Relaxed structures from a DFT study of the aqueous equilibrium [Co(H2O)6]²⁺ + P2O7⁴⁻ ⇌ [Co(P2O7)(H2O)4]²⁻ + 2 H2O; ligand, in any protonation state: pyrophosphate

They can include metastable forms and fragments. Learned potentials proposed many of the starting structures.

A dissolved species (1 Co, 8 H, 11 O and 2 P atoms, charge -2, quartet), relaxed in B3LYP-D4 in a continuum of water:
22
pbc="F F F"
Co 1.559 0.121 0.074
O 0.19 1.492 -0.528
P -1.23 1.361 -1.047
O -1.383 -0.083 -1.745
O -1.701 2.427 -1.968
O -2.224 1.256 0.205
P -2.284 0.047 1.373
O -1.827 -1.202 0.598
O -1.298 0.47 2.447
O -3.723 0.023 1.801
O 1.431 -0.668 -2.088
O 3.462 0.276 -0.055
O 0.709 -1.748 0.469
O 1.262 0.742 2.082
H -1.568 -0.751 -1.018
H 1.853 -0.058 -2.713
H 0.472 -0.574 -2.254
H 3.824 0.008 -0.911
H 0.793 -2.348 -0.288
H -0.287 -1.598 0.581
H 1.703 0.17 2.728
H 0.268 0.636 2.256

A dissolved species (1 Co, 6 H, 10 O and 2 P atoms, charge -2, quartet), relaxed in B3LYP-D4 in a continuum of water:
19
pbc="F F F"
Co -0.501 -0.538 -0.614
O 1.462 -0.269 -0.991
P 2.126 0.629 0.083
O 1.815 0.068 1.464
O 3.57 0.935 -0.204
O 1.354 2.081 -0.049
P -0.244 2.449 -0.208
O -0.273 3.84 -0.777
O -0.865 2.288 1.178
O -0.819 1.38 -1.172
O -1.416 -1.995 -1.742
O 0.367 -2.14 0.697
O -1.733 -0.158 1.045
H 0.961 -1.492 1.16
H -1.571 -0.673 1.85
H -1.497 -1.825 -2.695
H -1.036 -2.886 -1.663
H -0.22 -2.496 1.382
H -1.481 0.802 1.255

A dissolved species (1 Co, 6 H, 10 O and 2 P atoms, charge -2, quartet), relaxed in B3LYP-D4 in a continuum of water:
19
pbc="F F F"
Co -0.019 -1.65 0.397
O -1.1 -0.012 0.723
P -1.788 0.903 -0.328
O -1.716 0.305 -1.721
O -3.133 1.398 0.11
O -0.819 2.249 -0.353
P 0.694 2.42 0.19
O 1.602 1.514 -0.604
O 1.015 3.873 0.228
O 0.583 1.874 1.701
O 1.885 -0.913 0.241
O -0.223 -3.229 1.417
O -0.588 -2.007 -1.564
H 0.042 1.046 1.697
H 1.837 0.039 -0.11
H 2.476 -1.398 -0.356
H 0.14 -3.167 2.313
H -1.033 -1.124 -1.791
H 0.144 -2.122 -2.189

A dissolved species (1 Co, 4 H, 9 O and 2 P atoms, charge -2, quartet), relaxed in B3LYP-D4 in a continuum of water:
16
pbc="F F F"
Co -1.098 0.86 0.806
O 1.952 -0.023 -0.033
P 1.279 0.884 -1.067
O 0.222 1.782 -0.396
O 2.17 1.594 -2.032
O 0.37 -0.174 -1.992
P -0.527 -1.368 -1.382
O -1.475 -0.756 -0.36
O 0.564 -2.26 -0.618
O -1.142 -2.157 -2.477
O -2.689 1.596 1.508
O 0.373 0.147 2.1
H 1.243 -1.653 -0.215
H -2.551 2.243 2.215
H 1.116 0.002 1.443
H 0.191 -0.718 2.499

A dissolved species (1 Co, 8 H, 11 O and 2 P atoms, charge -2, quartet), relaxed in B3LYP-D4 in a continuum of water:
22
pbc="F F F"
Co 0.355 0.42 -0.418
O -1.312 0.586 0.779
P -1.317 -0.09 2.166
O -2.62 0.068 2.906
O -0.072 0.294 2.964
O -1.189 -1.704 1.862
P -0.401 -2.434 0.614
O 0.762 -1.486 0.255
O -1.406 -2.519 -0.534
O 0.053 -3.764 1.157
O 2.106 0.461 -1.692
O -0.009 2.4 -1.213
O -0.849 -0.443 -2.011
O 1.617 1.158 1.175
H 2.823 -0.107 -1.366
H 1.927 0.149 -2.593
H -0.919 2.545 -1.517
H 0.554 2.649 -1.964
H -1.174 -1.272 -1.531
H -1.641 0.079 -2.207
H 1.666 2.126 1.204
H 1.047 0.884 1.965

A dissolved species (1 Co, 8 H, 11 O and 2 P atoms, charge -2, quartet), relaxed in B3LYP-D4 in a continuum of water:
22
pbc="F F F"
Co 0.282 0.471 -0.447
O -1.383 0.609 0.757
P -1.344 0.02 2.183
O -2.657 0.129 2.913
O -0.133 0.541 2.954
O -1.098 -1.596 1.98
P -0.296 -2.353 0.758
O 0.806 -1.366 0.32
O -1.318 -2.558 -0.359
O 0.243 -3.622 1.366
O 2.059 0.505 -1.69
O -0.195 2.347 -1.395
O -0.9 -0.547 -1.969
O 1.452 1.462 1.091
H 2.714 -0.152 -1.405
H 1.881 0.294 -2.621
H -1.002 2.326 -1.934
H 0.496 2.694 -1.982
H -1.168 -1.362 -1.434
H -1.724 -0.074 -2.161
H 0.945 1.141 1.904
H 2.342 1.089 1.171

A dissolved species (1 Co, 8 H, 11 O and 2 P atoms, charge -2, quartet), relaxed in B3LYP-D4 in a continuum of water:
22
pbc="F F F"
Co 0.211 0.681 -0.124
O 0.928 -1.09 -0.936
P -0.026 -2.276 -1.166
O 0.657 -3.509 -1.702
O -1.258 -1.834 -1.956
O -0.566 -2.702 0.33
P -0.792 -1.722 1.634
O -1.159 -0.344 1.053
O 0.553 -1.662 2.36
O -1.906 -2.366 2.419
O 1.544 1.896 -1.314
O -0.457 2.563 0.702
O -1.176 0.764 -1.782
O 1.655 0.519 1.462
H 1.873 1.428 -2.099
H 2.34 2.183 -0.839
H -1.194 2.452 1.323
H -0.769 3.21 0.048
H -1.328 -0.227 -1.925
H -2.035 1.13 -1.522
H 1.589 1.229 2.118
H 1.318 -0.321 1.918

A dissolved species with 12 outer waters (1 Co, 32 H, 23 O and 2 P atoms, charge -2, quartet), relaxed in B3LYP-D4 in a continuum of water:
58
pbc="F F F"
Co 0.528 1.443 -0.287
O 1.218 -0.381 -1.008
P 0.306 -1.449 -1.633
O 1.018 -2.76 -1.861
O -0.446 -0.89 -2.837
O -0.841 -1.785 -0.509
P -1.15 -0.961 0.859
O -1.177 0.52 0.451
O 0.015 -1.243 1.813
O -2.492 -1.449 1.349
O 2.282 2.433 -0.924
O -0.19 3.321 0.488
O -0.525 1.816 -2.161
O 1.446 0.997 1.67
H 2.466 2.248 -1.883
H 3.047 2.061 -0.422
H -0.935 3.185 1.135
H -0.557 3.884 -0.211
H -0.549 0.913 -2.558
H -1.458 1.986 -1.91
H 1.119 1.598 2.356
H 1.007 0.117 1.853
O 1.204 0.075 -4.755
H 0.597 -0.332 -4.083
H 1.734 -0.662 -5.093
O 2.789 1.931 -3.527
H 2.207 1.255 -3.962
H 2.683 2.733 -4.06
O -2.206 2.991 2.247
H -2.427 2.104 2.634
H -2.17 3.597 3.002
O 1.871 -3.148 0.918
H 1.235 -2.494 1.288
H 1.636 -3.178 -0.032
O 4.092 1.227 0.812
H 3.27 1.175 1.343
H 4.122 0.33 0.399
O -2.897 0.573 3.342
H -2.126 0.244 3.855
H -2.958 -0.084 2.615
O -2.47 -2.944 3.663
H -2.494 -2.455 2.805
H -1.879 -2.396 4.207
O -0.386 -5.058 -1.416
H -0.927 -4.867 -0.636
H 0.105 -4.214 -1.581
O -3.062 1.643 -1.012
H -3.616 2.273 -0.53
H -2.466 1.215 -0.337
O 3.709 -1.215 -0.392
H 3.448 -1.921 0.228
H 2.826 -0.885 -0.7
O -3.193 -0.589 -2.774
H -3.298 0.185 -2.186
H -2.219 -0.737 -2.792
O -0.647 -0.732 4.392
H -0.311 -0.911 3.474
H 0.093 -0.333 4.873

A dissolved species with 12 outer waters (1 Co, 32 H, 23 O and 2 P atoms, charge -2, quartet), relaxed in B3LYP-D4 in a continuum of water:
58
pbc="F F F"
Co 1.198 1.133 -0.372
O 1.821 -0.804 -0.798
P 0.814 -1.919 -1.074
O 1.444 -3.27 -1.324
O -0.197 -1.503 -2.144
O -0.04 -2.115 0.316
P -0.542 -0.956 1.339
O -0.558 0.347 0.525
O 0.495 -0.867 2.463
O -1.911 -1.388 1.81
O 2.97 1.955 -1.241
O 0.561 3.158 0.025
O 0.167 1.143 -2.271
O 2.156 1.043 1.55
H 2.848 2.059 -2.221
H 3.205 2.834 -0.909
H -0.035 3.155 0.815
H 1.286 3.768 0.233
H -0.022 0.169 -2.371
H -0.731 1.565 -2.203
H 2.051 1.857 2.066
H 1.625 0.35 2.028
O -0.298 1.139 4.206
H 0.322 1.275 4.938
H 0.074 0.4 3.665
O 2.244 -4.639 0.94
H 1.938 -4.188 0.12
H 2.402 -3.894 1.563
O 2.673 -2.446 2.633
H 1.86 -1.881 2.555
H 3.373 -1.922 2.215
O -3.977 -0.431 0.339
H -3.889 0.544 0.407
H -3.241 -0.785 0.9
O -2.415 1.938 -2.145
H -2.653 0.982 -2.238
H -2.766 2.181 -1.261
O -3.53 2.371 0.414
H -4.23 3.022 0.572
H -2.839 2.542 1.096
O 4.07 -3.42 -2.013
H 4.52 -3.648 -1.187
H 3.116 -3.342 -1.759
O -1.25 2.501 1.92
H -1.054 1.65 1.44
H -0.979 2.296 2.839
O 2.223 1.977 -3.839
H 1.355 1.716 -3.444
H 2.073 2.848 -4.236
O -2.864 -0.799 -2.169
H -1.933 -1.101 -2.054
H -3.253 -0.759 -1.262
O -0.474 -2.839 -4.476
H -1.297 -2.49 -4.848
H -0.368 -2.359 -3.614
O -2.883 -0.043 4.026
H -2.587 -0.551 3.234
H -2.073 0.443 4.278
